Relaxed structures: Nb4CuIn

In Nb4CuIn, a fraction x of the In atoms was replaced by Al. Every composition used one cell of 12 atoms with 2 of these sites, and the atoms and the lattice relaxed.

Nb4CuIn (I422), relaxed in r2SCAN-L (VASP):
{"group": "I422", "cell": {"a": 6.428, "c": 5.219}, "sites": [["Cu", "2a", 0, 0, 0], ["In", "2b", 0, 0, 0.5], ["Nb", "8j", 0.148, 0.352, 0.25]]}

Nb8Cu2AlIn (P422), relaxed in PBEsol (our DFT code):
{"group": "P422", "cell": {"a": 6.296, "c": 5.107}, "sites": [["Al", "1b", 0, 0, 0.5], ["Cu", "1a", 0, 0, 0], ["Cu", "1d", 0.5, 0.5, 0.5], ["In", "1c", 0.5, 0.5, 0], ["Nb", "8p", 0.143, 0.341, 0.2567]]}

Nb8Cu2AlIn (P422), relaxed in r2SCAN-L (VASP):
{"group": "P422", "cell": {"a": 6.357, "c": 5.152}, "sites": [["Al", "1b", 0, 0, 0.5], ["Cu", "1a", 0, 0, 0], ["Cu", "1d", 0.5, 0.5, 0.5], ["In", "1c", 0.5, 0.5, 0], ["Nb", "8p", 0.143, 0.3398, 0.2576]]}

Nb8Cu2AlIn (P422), relaxed in HSE06 (our DFT code):
{"group": "P422", "cell": {"a": 6.333, "c": 5.131}, "sites": [["Al", "1b", 0, 0, 0.5], ["Cu", "1a", 0, 0, 0], ["Cu", "1d", 0.5, 0.5, 0.5], ["In", "1c", 0.5, 0.5, 0], ["Nb", "8p", 0.143, 0.3395, 0.2592]]}

Nb4CuAl (I422), relaxed in r2SCAN-L (VASP):
{"group": "I422", "cell": {"a": 6.294, "c": 5.073}, "sites": [["Al", "2b", 0, 0, 0.5], ["Cu", "2a", 0, 0, 0], ["Nb", "8j", 0.1543, 0.3457, 0.25]]}
